Crystal record: LuTlPo2 (R-3m)

The starting structure is a guess, made by putting other elements into another crystal's structure, with its cell estimated from like compounds, by learned potentials and a fit to DFT's volumes.

How was it computed?
The geometry is from r2SCAN (VASP, 500 eV cutoff) under symmetry constraints. Single-point runs followed with the hybrid HSE06 (VASP). Values from PBEsol (VASP) follow a separate relaxation.

Computing times, on virtual CPUs of a shared Intel Xeon server
Method | k-points | One run
r2SCAN (VASP) | 8×8×8 | 5 min on 2 CPUs
PBEsol (VASP) | 8×8×8 | 2.8 min on 1 CPU
HSE06 (VASP) | 4×4×4 | 8.3 min on 16 CPUs
One run is the wall time to compute the 4-atom cell from scratch, at fixed geometry with those k-points, plus any analysis of its bands, orbitals and charges, which differs between methods. Semilocal runs correct the energies, forces and stresses of HSE06 (VASP) for a coarse k-mesh, and a single run's time leaves them out.

Spin-orbit coupling is left out of the properties listed below, though the crystal holds Tl. Spin-orbit coupling splits the 6p bands of Po by 2 eV or more, so the gaps, masses and densities of states of a method without it are rough. The HSE06 k-mesh is coarse, which can put its gap about 0.05 eV off.

Where are the atoms?
data_LuTlPo2
_symmetry_space_group_name_H-M 'R-3m'
_symmetry_Int_Tables_number 166
_cell_length_a 4.484
_cell_length_b 4.484
_cell_length_c 24.882
_cell_angle_alpha 90
_cell_angle_beta 90
_cell_angle_gamma 120
loop_
_atom_site_label
_atom_site_fract_x
_atom_site_fract_y
_atom_site_fract_z
Lu1 0 0 0
Tl1 0 0 0.5
Po1 0 0 0.2622

Lu has 6 Po at 3.14 Å; Tl has 6 Po at 3.51 Å.

What does the calculation predict?
Property | r2SCAN | HSE06 | PBEsol
Band gap (eV) | 0.75 | 0.87 | 0.15
Formation energy (eV/atom) | −0.926 | n/a | −0.700
Volume per atom (Å³) | 36.11 | n/a | 34.21
Bulk modulus (GPa) | n/a | n/a | 35
Harmonic-mean electron mass (m_e) | 0.404 | 0.361 | n/a
Harmonic-mean hole mass (m_e) | 0.16 | 0.15 | n/a

In r2SCAN the gap is indirect; the valence edge is mainly Po p and Tl s.

What is known of its stability?
At 0 K, PBEsol finds no imaginary vibration at the zone centre.